Relaxed point defects in ZnBeSe2 (I-42d)

Each is one defect in a periodic cell, named by the atoms that it adds and removes. Nearby atoms may have rearranged, and its site needn't be the most stable one. Unless it was free, the lattice is the bulk crystal's, which may come from another functional.

One Se vacancy (Be12Se23Zn12, charge +2), loosely relaxed in r2SCAN:
47
Lattice="2.7171 -8.1512 -5.3557 2.7171 8.1512 -5.3557 8.1512 -2.7171 5.3557" pbc="T T T"
Zn 5.454 -2.734 -8.082
Be 8.438 -0.347 -7.686
Zn 5.106 3.005 -7.724
Se 4.064 -4.237 -6.708
Se 6.775 -1.227 -6.675
Se 4.084 1.146 -6.702
Be 5.732 -5.096 -5.689
Zn 2.739 -2.657 -5.376
Zn 8.167 -2.756 -5.308
Be 5.454 0.006 -5.326
Be 10.86 -0.012 -5.32
Zn 8.137 2.705 -5.324
Be 5.422 5.426 -5.326
Se 6.596 -4.115 -3.983
Se 12.031 -4.102 -3.997
Se 9.677 -1.363 -4.011
Se 4.243 -1.342 -4.019
Se 6.636 1.35 -4.017
Se 4.25 4.055 -4.032
Zn 8.194 -5.469 -2.7
Be 5.419 -2.681 -2.697
Be 10.836 -2.717 -2.69
Zn 2.703 0.029 -2.717
Zn 8.156 0.001 -2.663
Be 5.469 2.717 -2.705
Se 9.488 -3.907 -1.359
Se 1.389 -1.525 -1.353
Se 6.78 -1.524 -1.35
Se 4.094 1.522 -1.371
Se 9.502 -9.302 -1.348
Se 6.809 -6.948 -1.319
Se 4.097 -3.888 -1.326
Se 9.526 1.533 -1.347
Se 6.799 3.915 -1.342
Zn 10.55 5.16 -0.304
Be 8.134 -2.717 -0.027
Zn 5.467 0.015 -0.002
Zn 10.849 -0.013 -0.001
Be 8.143 2.689 -0.02
Se 9.337 -6.743 1.291
Se 6.952 -4.065 1.32
Se 9.33 -1.367 1.316
Se 3.882 -1.31 1.321
Se 6.977 1.34 1.325
Zn 5.423 -2.715 2.643
Be 8.175 -0.019 2.636
Be 8.129 -5.417 2.652

One Se vacancy (Be12Se23Zn12, charge -2), relaxed in r2SCAN:
47
Lattice="2.7171 -8.1512 -5.3557 2.7171 8.1512 -5.3557 8.1512 -2.7171 5.3557" pbc="T T T"
Zn 6.117 -0.213 -9.837
Be 7.846 -0.184 -8.179
Zn 5.362 -2.68 -8.092
Se 4.146 1.196 -6.779
Se 4.019 -4.136 -6.739
Se 6.728 -1.279 -6.611
Be 5.33 0.002 -5.361
Zn 2.764 2.64 -5.438
Be 5.351 -5.187 -5.328
Zn 8.221 -2.686 -5.305
Se 11.999 -4.017 -4.051
Se 6.665 -3.972 -4.001
Se 4.165 -1.328 -3.97
Se 9.684 -1.291 -4.005
Se 6.57 1.378 -4.014
Se 4.207 4.074 -4.045
Zn 3.971 -5.982 -3.741
Zn 8.111 0.028 -2.686
Be 5.377 2.739 -2.669
Zn 8.064 -5.446 -2.641
Be 5.387 -2.702 -2.642
Be 10.871 -2.688 -2.637
Zn 2.641 0.04 -2.614
Se 6.611 -7.013 -1.456
Se 4.02 -4.012 -1.504
Se 9.442 -3.876 -1.339
Se 1.336 -1.503 -1.266
Se 6.737 -1.472 -1.304
Se 9.486 1.526 -1.326
Se 3.971 1.619 -1.269
Se 6.784 3.92 -1.347
Se 9.564 -9.326 -1.242
Be 8.147 -8.077 -0.053
Zn 5.369 -5.396 -0.067
Be 2.744 -2.803 -0.114
Be 8.103 -2.698 0.018
Zn 5.345 0.051 0.031
Be 8.134 2.733 0.005
Zn 10.761 -5.424 0.057
Se 6.916 -4.071 1.339
Se 3.869 -1.415 1.322
Se 9.305 -1.32 1.339
Se 6.906 1.383 1.348
Se 9.306 -6.807 1.351
Be 8.148 -5.439 2.661
Zn 5.496 -2.636 2.747
Be 8.077 0.01 2.718

One Se vacancy (Be12Se23Zn12, charge +1, atomic moments summing to 0.4 μB), relaxed in r2SCAN:
47
Lattice="2.7171 -8.1512 -5.3557 2.7171 8.1512 -5.3557 8.1512 -2.7171 5.3557" pbc="T T T"
Zn 5.413 0.101 -10.614
Zn 5.427 -2.724 -8.094
Zn 5.418 2.608 -8.149
Be 8.354 -0.293 -7.774
Se 4.049 -4.224 -6.715
Se 6.763 -1.232 -6.676
Se 4.088 1.16 -6.712
Be 5.647 -5.157 -5.632
Zn 8.109 2.727 -5.355
Be 5.403 5.412 -5.385
Zn 8.166 -2.745 -5.318
Be 5.423 0.005 -5.337
Be 10.869 0.017 -5.334
Se 6.591 -4.107 -3.996
Se 12.05 -4.057 -4.015
Se 4.222 -1.352 -4.016
Se 9.677 -1.36 -4.014
Se 6.624 1.351 -4.013
Se 4.243 4.06 -4.036
Zn 8.174 -5.469 -2.698
Be 5.387 -2.715 -2.679
Be 10.851 -2.727 -2.673
Zn 2.674 0.003 -2.695
Zn 8.15 -0.002 -2.665
Be 5.451 2.723 -2.7
Be 10.859 2.75 -2.652
Se 4.028 -3.964 -1.408
Se 9.475 -3.907 -1.356
Se 4.072 1.522 -1.361
Se 9.512 -9.309 -1.326
Se 6.78 -6.957 -1.339
Se 1.334 -1.457 -1.276
Se 6.764 -1.532 -1.348
Se 9.512 1.535 -1.345
Se 6.796 3.917 -1.345
Zn 10.844 -5.4 0
Be 8.125 -2.717 -0.014
Zn 5.456 0.02 0.008
Zn 10.872 -0.008 -0.032
Be 8.163 2.724 -0.02
Se 9.345 -6.772 1.343
Se 6.946 -4.08 1.326
Se 9.333 -1.353 1.31
Se 3.885 -1.343 1.313
Se 6.982 1.359 1.323
Zn 5.454 -2.711 2.681
Be 8.151 -0.019 2.651

One Se vacancy (Be12Se23Zn12, charge -1, atomic moments summing to 0.5 μB), relaxed in r2SCAN:
47
Lattice="2.7171 -8.1512 -5.3557 2.7171 8.1512 -5.3557 8.1512 -2.7171 5.3557" pbc="T T T"
Zn 5.38 -2.711 -8.111
Be 8.014 -0.161 -8.071
Se 4.169 1.22 -6.816
Se 4.022 -4.171 -6.729
Se 6.727 -1.252 -6.67
Be 5.356 0.02 -5.385
Zn 2.774 2.644 -5.439
Zn 8.099 2.723 -5.392
Be 5.29 -5.254 -5.302
Zn 8.17 -2.709 -5.336
Zn 3.22 -7.983 -4.728
Se 12.056 -4.02 -4.052
Se 6.605 -4.03 -4.001
Se 4.197 -1.339 -4.009
Se 9.669 -1.334 -4.016
Se 6.573 1.365 -4.004
Se 4.223 4.05 -4.036
Zn 3.429 -5.699 -3.484
Zn 8.101 -5.445 -2.664
Be 10.892 -2.705 -2.664
Zn 8.123 0.014 -2.682
Be 5.389 -2.704 -2.649
Zn 2.666 0.001 -2.648
Be 5.372 2.717 -2.646
Be 10.897 2.708 -2.649
Se 4.03 -4.008 -1.469
Se 6.686 -7.011 -1.424
Se 9.457 -3.877 -1.357
Se 6.746 -1.494 -1.315
Se 9.504 1.516 -1.333
Se 3.941 1.58 -1.25
Se 6.781 3.903 -1.337
Se 9.595 -9.377 -1.245
Se 1.341 -1.474 -1.245
Be 2.715 -2.784 -0.075
Be 8.169 -8.142 -0.034
Zn 10.785 -5.401 0.017
Be 8.118 -2.707 0.009
Zn 5.37 0.041 0.02
Be 8.161 2.729 0.008
Se 9.371 -6.836 1.345
Se 6.95 -4.106 1.33
Se 3.883 -1.403 1.329
Se 9.331 -1.341 1.325
Se 6.932 1.367 1.347
Zn 5.501 -2.695 2.746
Be 8.109 -0.016 2.7

One Se vacancy (Be12Se23Zn12, charge -3, atomic moments summing to 0.5 μB), loosely relaxed in r2SCAN:
47
Lattice="2.7171 -8.1512 -5.3557 2.7171 8.1512 -5.3557 8.1512 -2.7171 5.3557" pbc="T T T"
Zn 5.52 0.065 -10.253
Zn 5.362 -2.662 -8.082
Be 8.073 -0.008 -7.968
Se 4.109 1.202 -6.762
Se 4.062 -4.163 -6.692
Se 6.739 -1.213 -6.654
Be 5.333 0.022 -5.377
Be 5.46 -5.273 -5.319
Zn 8.175 -2.641 -5.303
Se 4.198 4.095 -4.059
Zn 4.415 -6.657 -4.026
Se 11.868 -4.115 -3.999
Se 6.67 -3.953 -3.987
Se 4.198 -1.326 -3.976
Se 9.692 -1.304 -3.973
Se 6.593 1.393 -4.042
Zn 8.116 0.04 -2.688
Be 5.395 2.747 -2.717
Zn 8.048 -5.426 -2.625
Be 5.377 -2.704 -2.613
Be 10.836 -2.706 -2.591
Zn 2.641 0.018 -2.614
Se 4.009 -3.951 -1.441
Se 4.036 1.615 -1.354
Se 6.754 3.941 -1.356
Se 9.495 -9.325 -1.294
Se 6.769 -6.984 -1.271
Se 9.434 -3.89 -1.289
Se 1.292 -1.51 -1.306
Se 6.755 -1.467 -1.304
Se 9.465 1.549 -1.324
Zn 5.371 -5.356 -0.076
Be 2.724 -2.743 -0.108
Zn 10.891 -0.065 -0.082
Be 8.094 -2.695 0.042
Zn 5.316 0.046 0.019
Be 8.051 2.704 0.008
Be 8.214 -8.07 0.061
Zn 10.789 -5.453 0.087
Se 3.817 -1.344 1.333
Se 9.383 -6.826 1.434
Se 6.91 -4.06 1.36
Se 9.299 -1.313 1.357
Se 6.863 1.356 1.37
Be 8.183 -5.444 2.646
Zn 5.424 -2.624 2.69
Be 8.102 0.022 2.741

One Zn vacancy (Be12Se24Zn11, charge -2), relaxed in r2SCAN:
47
Lattice="2.7171 -8.1512 -5.3557 2.7171 8.1512 -5.3557 8.1512 -2.7171 5.3557" pbc="T T T"
Zn 5.358 -2.66 -8.098
Se 4.095 -4.24 -6.697
Se 6.785 -1.181 -6.716
Se 4.083 1.186 -6.71
Zn 8.156 -2.702 -5.384
Be 5.433 -0.003 -5.37
Be 5.41 -5.475 -5.313
Zn 2.721 -2.746 -5.35
Zn 2.72 2.696 -5.348
Se 4.232 -6.862 -4.102
Se 12.075 -4.021 -4.082
Se 6.642 -4.062 -4.027
Se 4.248 -1.363 -4.019
Se 9.677 -1.357 -4.028
Se 6.634 1.365 -4.02
Se 4.239 4.071 -4.018
Zn 2.792 -5.51 -2.77
Be 5.411 -8.099 -2.738
Zn 8.152 -5.439 -2.673
Be 10.897 -2.776 -2.729
Be 5.436 -2.731 -2.681
Zn 8.173 0.003 -2.673
Be 5.426 2.72 -2.677
Zn 2.653 -0.069 -2.62
Se 4.075 -3.928 -1.356
Se 4.069 1.516 -1.35
Se 9.568 -9.363 -1.282
Se 6.795 -6.963 -1.34
Se 9.512 -3.911 -1.334
Se 1.32 -1.514 -1.278
Se 6.8 -1.534 -1.336
Se 9.514 1.526 -1.328
Se 6.803 3.906 -1.348
Be 8.201 -8.177 -0.061
Be 2.686 -2.707 -0.061
Zn 5.459 -5.416 -0.006
Be 8.156 -2.733 0.017
Zn 5.411 -0.008 0.013
Be 8.171 2.752 0.055
Se 9.345 -6.81 1.344
Se 3.907 -1.379 1.335
Se 6.948 1.351 1.334
Se 6.97 -4.079 1.36
Se 9.332 -1.362 1.354
Be 8.226 -5.421 2.722
Zn 5.491 -2.64 2.738
Be 8.093 -0.02 2.727

One Zn vacancy (Be12Se24Zn11, charge -1, atomic moments summing to 0.7 μB), loosely relaxed in r2SCAN:
47
Lattice="2.7171 -8.1512 -5.3557 2.7171 8.1512 -5.3557 8.1512 -2.7171 5.3557" pbc="T T T"
Zn 5.36 -2.648 -8.099
Se 4.105 -4.234 -6.701
Se 6.784 -1.18 -6.72
Se 4.087 1.175 -6.71
Zn 2.726 -2.739 -5.354
Zn 8.144 -2.704 -5.378
Be 5.43 -0.01 -5.361
Zn 2.732 2.701 -5.364
Be 5.408 5.433 -5.363
Be 5.418 -5.475 -5.308
Se 4.211 -6.862 -4.125
Se 12.087 -4.001 -4.112
Se 6.637 -4.067 -4.019
Se 4.237 -1.36 -4.008
Se 9.672 -1.365 -4.023
Se 6.63 1.356 -4.019
Se 4.228 4.076 -4.01
Be 5.398 -8.099 -2.724
Zn 2.787 -5.516 -2.75
Zn 8.161 -5.43 -2.672
Be 10.904 -2.776 -2.719
Be 5.436 -2.722 -2.675
Zn 8.165 0.002 -2.67
Be 5.428 2.719 -2.677
Zn 2.661 -0.052 -2.618
Se 4.069 -3.924 -1.36
Se 4.076 1.521 -1.352
Se 9.506 -9.33 -1.34
Se 6.807 -6.966 -1.347
Se 9.518 -3.909 -1.334
Se 1.336 -1.541 -1.302
Se 6.798 -1.526 -1.333
Se 9.509 1.52 -1.328
Se 6.793 3.905 -1.341
Be 8.183 -8.17 0.006
Zn 5.444 -5.427 0.001
Be 8.161 -2.722 0.009
Zn 5.424 0.003 0.01
Be 8.183 2.749 0.05
Se 6.978 -4.091 1.339
Se 3.909 -1.364 1.342
Se 9.351 -1.359 1.342
Se 6.96 1.349 1.344
Se 9.362 -6.803 1.35
Be 8.199 -5.437 2.717
Zn 5.469 -2.702 2.705
Be 8.145 -0.014 2.716

One Be vacancy (Be11Se24Zn12, charge -2), loosely relaxed in r2SCAN:
47
Lattice="2.7171 -8.1512 -5.3557 2.7171 8.1512 -5.3557 8.1512 -2.7171 5.3557" pbc="T T T"
Zn 5.435 -0.006 -10.697
Zn 5.503 -2.671 -8.017
Be 8.151 -0.063 -8.046
Zn 5.362 2.658 -7.991
Se 4.086 -4.229 -6.702
Se 6.806 -1.154 -6.738
Se 4.048 1.149 -6.713
Be 5.435 -5.438 -5.364
Zn 8.097 -2.657 -5.43
Be 10.842 0.013 -5.354
Zn 2.758 2.673 -5.431
Be 5.437 5.392 -5.358
Zn 2.759 -2.679 -5.286
Zn 8.096 2.668 -5.284
Se 4.245 -6.793 -4.024
Se 6.624 -4.072 -4.025
Se 12.046 -4.058 -4.008
Se 4.271 -1.382 -3.997
Se 9.638 -1.347 -4.047
Se 6.594 1.36 -3.995
Se 4.24 4.055 -4.024
Zn 8.144 -5.419 -2.673
Be 5.366 -2.73 -2.683
Be 10.851 -2.641 -2.68
Zn 2.771 -0.065 -2.713
Zn 8.113 0.062 -2.715
Be 5.503 2.715 -2.693
Be 10.864 2.709 -2.669
Se 6.79 -6.955 -1.35
Se 4.078 1.535 -1.352
Se 9.507 -9.332 -1.336
Se 4.064 -3.952 -1.333
Se 9.508 -3.904 -1.337
Se 1.362 -1.536 -1.327
Se 6.81 -1.542 -1.348
Se 9.504 1.537 -1.322
Se 6.806 3.928 -1.312
Be 8.161 -2.713 0.003
Zn 5.45 -0.003 -0.042
Be 8.163 2.735 0.006
Se 9.332 -6.785 1.331
Se 6.971 -4.082 1.336
Se 3.94 -1.37 1.303
Se 9.361 -1.355 1.346
Se 6.965 1.354 1.334
Zn 5.441 -2.725 2.678
Be 8.172 0.001 2.678

One Be vacancy (Be11Se24Zn12, charge -1, atomic moments summing to 0.7 μB), relaxed in r2SCAN:
47
Lattice="2.7171 -8.1512 -5.3557 2.7171 8.1512 -5.3557 8.1512 -2.7171 5.3557" pbc="T T T"
Zn 5.436 0 -10.706
Zn 5.452 -2.705 -8.038
Zn 5.411 2.698 -8.028
Se 6.795 -1.171 -6.784
Se 4.054 1.182 -6.766
Se 4.077 -4.231 -6.697
Be 5.441 -5.431 -5.372
Zn 8.095 -2.66 -5.388
Be 10.852 0.001 -5.357
Zn 2.755 2.674 -5.364
Be 5.435 5.408 -5.354
Zn 2.754 -2.688 -5.277
Zn 8.111 2.679 -5.279
Se 4.252 -6.788 -4.038
Se 6.624 -4.066 -4.027
Se 12.045 -4.071 -4.025
Se 4.281 -1.372 -4.029
Se 9.638 -1.334 -4.025
Se 6.591 1.369 -4.017
Se 4.259 4.054 -4.015
Be 5.442 -8.174 -2.7
Zn 8.145 -5.424 -2.671
Be 5.369 -2.719 -2.678
Be 10.847 -2.697 -2.688
Zn 2.777 -0.076 -2.715
Zn 8.091 0.066 -2.7
Be 5.495 2.702 -2.67
Be 10.87 2.714 -2.658
Se 4.073 1.528 -1.35
Se 9.515 -9.332 -1.343
Se 6.791 -6.952 -1.342
Se 4.069 -3.938 -1.325
Se 9.509 -3.915 -1.337
Se 1.364 -1.531 -1.325
Se 6.803 -1.546 -1.344
Se 9.514 1.518 -1.325
Se 6.801 3.931 -1.314
Be 8.163 -2.719 0.004
Zn 5.443 0 -0.038
Be 8.154 2.716 0.012
Se 9.321 -6.791 1.336
Se 6.972 -4.078 1.344
Se 3.935 -1.367 1.316
Se 6.955 1.354 1.336
Se 9.359 -1.37 1.352
Zn 5.445 -2.72 2.682
Be 8.17 0.006 2.677

One interstitial Se atom (Be12Se25Zn12, charge -2), loosely relaxed in r2SCAN:
49
Lattice="2.7171 -8.1512 -5.3557 2.7171 8.1512 -5.3557 8.1512 -2.7171 5.3557" pbc="T T T"
Zn 5.338 -2.694 -8.082
Be 8.146 -0.002 -8.034
Se 6.733 -1.201 -6.762
Se 4.003 1.31 -6.663
Se 4.082 -4.26 -6.632
Zn 8.107 -2.749 -5.471
Be 5.307 -0.045 -5.477
Be 5.454 -5.447 -5.338
Zn 13.522 -2.768 -5.279
Be 5.515 5.369 -5.29
Zn 8.14 2.676 -5.25
Zn 3.059 2.625 -4.937
Se 6.521 1.209 -4.169
Se 9.595 -1.354 -4.145
Se 4.25 -6.8 -4.014
Se 6.636 -4.062 -4.023
Se 4.21 -1.388 -4.042
Se 11.883 -3.692 -3.791
Se 4.777 3.984 -3.774
Zn 8.001 -0.175 -2.915
Zn 2.72 -5.414 -2.677
Zn 8.161 -5.415 -2.669
Be 5.425 -2.73 -2.693
Be 10.704 -2.456 -2.601
Zn 2.705 -0.083 -2.588
Be 5.735 2.569 -2.583
Zn 8.151 5.397 -2.619
Se 9.062 1.687 -2.085
Se 4.112 -3.918 -1.355
Se 6.757 -1.515 -1.353
Se 9.527 -9.339 -1.333
Se 6.786 -6.945 -1.338
Se 9.47 -3.841 -1.319
Se 1.348 -1.591 -1.286
Se 4.118 1.509 -1.32
Se 6.883 3.884 -1.194
Be 8.145 -8.15 -0.03
Zn 10.838 -5.437 -0.025
Be 8.145 -2.647 -0.006
Zn 5.459 0.027 0.048
Be 8.312 2.657 0.061
Se 10.251 1.977 0.504
Se 9.34 -6.797 1.312
Se 6.967 -3.969 1.265
Se 9.366 -1.414 1.416
Se 3.957 -1.337 1.373
Se 6.963 1.363 1.388
Be 8.079 -5.451 2.585
Be 8.179 -0.003 2.697

One interstitial Se atom (Be12Se25Zn12, charge -1, atomic moments summing to 0.6 μB), loosely relaxed in r2SCAN:
49
Lattice="2.7171 -8.1512 -5.3557 2.7171 8.1512 -5.3557 8.1512 -2.7171 5.3557" pbc="T T T"
Zn 5.412 -0.059 -10.662
Zn 5.409 -2.789 -8.23
Be 8.138 -0.021 -8
Se 4.137 -4.257 -6.708
Se 6.732 -1.23 -6.747
Se 4.03 1.302 -6.656
Zn 8.114 -2.771 -5.455
Zn 2.779 -2.696 -5.435
Be 5.348 -0.034 -5.443
Be 5.445 -5.445 -5.325
Be 5.498 5.384 -5.306
Zn 8.172 2.69 -5.221
Zn 2.944 2.568 -4.968
Se 9.638 -1.406 -4.122
Se 6.506 1.282 -4.115
Se 4.249 -6.812 -3.998
Se 6.621 -4.059 -3.998
Se 4.23 -1.367 -4.022
Se 11.966 -3.782 -3.757
Se 4.572 4.012 -3.809
Zn 8.024 -0.179 -2.914
Zn 2.743 -5.406 -2.663
Be 5.432 -2.71 -2.669
Zn 8.074 -5.398 -2.568
Be 10.754 -2.505 -2.575
Zn 2.727 -0.073 -2.58
Be 5.614 2.607 -2.55
Zn 8.18 5.368 -2.624
Se 9.201 1.746 -2.349
Se 9.521 -9.373 -1.306
Se 6.763 -6.976 -1.275
Se 4.118 -3.914 -1.321
Se 9.49 -3.837 -1.312
Se 1.372 -1.595 -1.304
Se 6.774 -1.463 -1.343
Se 4.102 1.505 -1.285
Se 6.892 3.836 -1.195
Be 8.164 -8.164 -0.001
Be 8.178 -2.593 -0.038
Zn 5.439 0.021 0.086
Se 9.982 1.87 0.098
Be 8.109 2.84 0.429
Se 9.453 -6.794 1.238
Se 7.021 -3.914 1.219
Se 3.943 -1.371 1.401
Se 9.351 -1.416 1.456
Se 6.874 1.36 1.52
Be 8.25 -5.38 2.431
Be 8.159 -0.018 2.746

One interstitial Zn atom (Be12Se24Zn13, charge +2), loosely relaxed in r2SCAN:
49
Lattice="2.7171 -8.1512 -5.3557 2.7171 8.1512 -5.3557 8.1512 -2.7171 5.3557" pbc="T T T"
Zn 5.442 -0.016 -10.687
Zn 5.438 -2.715 -8.067
Zn 5.421 2.722 -8.03
Se 4.08 -4.22 -6.704
Se 6.762 -1.168 -6.73
Se 4.081 1.188 -6.697
Be 5.335 -5.442 -5.365
Zn 8.163 -2.552 -5.38
Be 5.429 0.013 -5.372
Zn 2.729 2.705 -5.372
Be 5.431 5.409 -5.364
Zn 2.712 -2.74 -5.331
Be 10.874 0.015 -5.329
Zn 8.147 2.727 -5.348
Zn 8.155 -5.428 -5.23
Se 4.234 -6.79 -4.011
Se 6.617 -4.055 -4.008
Se 12.053 -4.067 -4.012
Se 4.264 -1.373 -4.028
Se 9.698 -1.348 -4.002
Se 6.632 1.35 -4.038
Se 4.233 4.072 -4.038
Zn 2.596 -0.158 -2.789
Be 5.437 2.715 -2.789
Be 5.423 -8.132 -2.682
Be 10.882 -2.71 -2.676
Zn 8.158 0.018 -2.697
Be 10.866 2.705 -2.667
Be 5.362 -2.634 -2.576
Zn 8.16 -5.431 -2.458
Se 6.833 -1.539 -1.351
Se 4.03 1.495 -1.406
Se 6.835 3.946 -1.4
Se 9.517 -9.335 -1.299
Se 6.775 -6.985 -1.311
Se 4.073 -3.91 -1.335
Se 9.545 -3.881 -1.304
Se 1.341 -1.553 -1.312
Se 9.517 1.509 -1.35
Be 8.156 -2.727 0.017
Zn 5.419 -0.132 -0.028
Be 8.256 2.72 -0.022
Se 6.969 -4.088 1.337
Se 3.877 -1.358 1.342
Se 9.338 -1.345 1.344
Se 6.978 1.336 1.344
Se 9.338 -6.784 1.353
Zn 5.558 -2.58 2.556
Be 8.221 -0.09 2.789

One interstitial Zn atom (Be12Se24Zn13, charge +1, atomic moments summing to 0.6 μB), relaxed in r2SCAN:
49
Lattice="2.7171 -8.1512 -5.3557 2.7171 8.1512 -5.3557 8.1512 -2.7171 5.3557" pbc="T T T"
Zn 5.44 -0.023 -10.684
Zn 5.434 -2.72 -8.032
Se 4.094 -4.246 -6.683
Se 6.775 -1.168 -6.715
Se 4.077 1.191 -6.71
Be 5.422 0.015 -5.373
Be 5.373 -5.419 -5.33
Zn 8.128 -2.618 -5.346
Be 5.417 5.427 -5.346
Zn 8.16 -5.42 -5.151
Se 4.24 -6.796 -4.006
Se 12.056 -4.082 -4.004
Se 6.493 -3.947 -3.951
Se 9.69 -1.355 -4.018
Se 4.226 -1.349 -4.044
Se 6.634 1.358 -4.045
Se 4.223 4.074 -4.028
Zn 2.625 -0.106 -2.781
Be 5.434 2.713 -2.766
Be 5.435 -8.133 -2.673
Zn 2.718 -5.424 -2.673
Be 10.869 -2.719 -2.682
Zn 8.149 0.004 -2.697
Zn 8.157 -5.437 -2.609
Be 5.308 -2.598 -2.594
Se 4.028 1.49 -1.404
Se 9.518 1.513 -1.365
Se 6.849 3.949 -1.413
Se 9.535 -9.351 -1.308
Se 6.801 -6.967 -1.334
Se 4.049 -3.891 -1.314
Se 9.516 -3.905 -1.346
Se 1.347 -1.543 -1.326
Se 6.799 -1.522 -1.346
Be 8.163 -8.146 0.005
Zn 10.855 -5.453 0
Zn 5.439 -5.419 -0.013
Be 8.154 -2.73 -0.015
Zn 5.456 -0.066 0.02
Zn 10.873 -0.008 -0.021
Be 8.234 2.689 -0.001
Se 9.341 -6.791 1.345
Se 6.98 -4.083 1.32
Se 9.352 -1.377 1.315
Se 3.889 -1.342 1.343
Se 7.103 1.232 1.399
Zn 5.534 -2.615 2.577
Be 8.155 -5.439 2.676
Be 8.274 -0.127 2.767

One interstitial Be atom (Be13Se24Zn12, charge +2), relaxed in r2SCAN:
49
Lattice="2.7171 -8.1512 -5.3557 2.7171 8.1512 -5.3557 8.1512 -2.7171 5.3557" pbc="T T T"
Zn 5.455 -2.696 -8.011
Se 4.1 -4.226 -6.677
Se 6.812 -1.173 -6.692
Se 4.121 1.183 -6.713
Zn 8.175 -2.69 -5.374
Be 5.466 0.007 -5.371
Zn 2.73 -8.129 -5.33
Be 5.421 -5.422 -5.333
Zn 2.727 -2.726 -5.343
Zn 2.897 2.702 -5.335
Se 4.262 -6.784 -4.008
Se 12.084 -4.057 -3.996
Se 6.64 -4.034 -4.025
Se 9.716 -1.369 -4.029
Se 4.256 -1.336 -4.03
Se 6.624 1.389 -4.031
Se 4.28 4.104 -3.988
Zn 8.178 0.018 -2.845
Be 5.434 -8.14 -2.674
Zn 2.761 -5.417 -2.668
Be 5.378 -2.739 -2.748
Be 10.889 -2.709 -2.676
Be 5.475 2.743 -2.672
Zn 8.024 -5.325 -2.552
Zn 2.835 -0.077 -2.559
Se 9.521 -9.337 -1.319
Se 6.806 -6.972 -1.326
Se 4.11 -3.872 -1.333
Se 9.532 -3.903 -1.33
Se 1.354 -1.528 -1.327
Se 6.86 -1.446 -1.273
Se 9.472 1.461 -1.259
Se 4.079 1.581 -1.339
Se 6.82 3.92 -1.327
Be 8.159 0.029 -0.054
Be 8.174 -8.143 0.004
Zn 5.448 -5.431 -0.014
Be 8.178 -2.781 0.027
Be 2.738 -2.716 0.003
Zn 5.295 0.025 0.04
Be 8.161 2.8 0.031
Se 6.963 -4.083 1.349
Se 9.348 -1.319 1.342
Se 6.975 1.347 1.344
Se 9.363 -6.796 1.35
Se 3.9 -1.37 1.37
Be 8.264 -5.365 2.58
Zn 5.454 -2.7 2.699
Be 8.161 0.013 2.776

One interstitial Be atom (Be13Se24Zn12, charge +1, atomic moments summing to 0.5 μB), relaxed in r2SCAN:
49
Lattice="2.7171 -8.1512 -5.3557 2.7171 8.1512 -5.3557 8.1512 -2.7171 5.3557" pbc="T T T"
Zn 5.453 -2.7 -8.012
Be 8.157 0.019 -8.007
Se 4.09 -4.223 -6.688
Se 6.813 -1.178 -6.685
Se 4.125 1.177 -6.704
Zn 8.166 -2.7 -5.358
Be 5.467 -0.006 -5.358
Zn 2.74 -8.134 -5.337
Be 5.429 -5.413 -5.341
Zn 2.735 -2.703 -5.345
Zn 2.88 2.699 -5.33
Be 5.449 5.434 -5.335
Se 4.27 -6.781 -4.006
Se 12.079 -4.057 -3.994
Se 6.612 -4.015 -4.018
Se 4.282 -1.355 -4.02
Se 9.72 -1.369 -4.027
Se 6.62 1.394 -4.024
Se 4.284 4.088 -3.974
Zn 8.173 0.012 -2.84
Zn 2.761 -5.416 -2.665
Be 5.388 -2.728 -2.741
Be 10.879 -2.719 -2.657
Zn 8.059 -5.372 -2.645
Zn 2.768 -0.066 -2.646
Be 5.455 2.72 -2.642
Se 9.535 -9.327 -1.332
Se 6.798 -6.962 -1.298
Se 4.108 -3.873 -1.323
Se 9.52 -3.9 -1.323
Se 1.355 -1.551 -1.299
Se 6.847 -1.455 -1.279
Se 9.5 1.484 -1.29
Se 4.065 1.557 -1.326
Se 6.819 3.918 -1.322
Be 8.166 0.043 -0.093
Be 8.178 -8.138 0.004
Zn 5.459 -5.416 0.011
Be 8.19 -2.764 0.025
Zn 5.304 0.036 0.041
Be 8.163 2.785 0.03
Se 9.361 -1.314 1.33
Se 6.967 1.358 1.335
Se 9.372 -6.787 1.352
Se 6.98 -4.066 1.363
Se 3.9 -1.358 1.379
Be 8.239 -5.389 2.619
Zn 5.456 -2.697 2.701
Be 8.172 0.025 2.713

Zn in place of one Se atom (Be12Se23Zn13, charge +2), relaxed in r2SCAN:
48
Lattice="2.7171 -8.1512 -5.3557 2.7171 8.1512 -5.3557 8.1512 -2.7171 5.3557" pbc="T T T"
Zn 5.453 -2.725 -8.083
Zn 5.213 2.884 -7.852
Be 8.368 -0.288 -7.743
Se 4.055 -4.225 -6.717
Se 6.764 -1.221 -6.666
Se 4.076 1.155 -6.693
Be 5.667 -5.141 -5.643
Zn 8.184 -2.742 -5.328
Be 5.438 0.01 -5.321
Be 10.864 -0.008 -5.321
Zn 8.127 2.711 -5.326
Be 5.411 5.427 -5.335
Zn 4.301 -6.783 -3.987
Se 6.599 -4.102 -3.991
Se 12.038 -4.084 -3.995
Se 9.676 -1.358 -4.009
Se 4.235 -1.348 -4.018
Se 6.629 1.353 -4.007
Se 4.248 4.058 -4.028
Zn 8.194 -5.464 -2.695
Be 5.411 -2.688 -2.688
Be 10.839 -2.716 -2.681
Zn 2.698 0.024 -2.716
Zn 8.153 0.003 -2.66
Be 5.462 2.726 -2.699
Be 10.844 2.738 -2.677
Se 9.499 -9.298 -1.35
Se 9.485 -3.902 -1.356
Se 4.08 1.521 -1.36
Se 6.797 -6.947 -1.326
Se 4.079 -3.905 -1.342
Se 1.383 -1.509 -1.336
Se 6.779 -1.528 -1.347
Se 9.521 1.534 -1.345
Se 6.802 3.913 -1.343
Zn 10.643 5.27 -0.196
Zn 10.872 -5.38 -0.015
Be 8.133 -2.716 -0.019
Zn 5.469 0.014 -0.002
Zn 10.854 0.002 -0.002
Be 8.154 2.701 -0.022
Se 9.339 -6.754 1.304
Se 6.953 -4.074 1.323
Se 9.332 -1.358 1.315
Se 3.884 -1.321 1.322
Se 6.978 1.352 1.324
Be 8.167 -0.013 2.637
Zn 5.438 -2.726 2.663
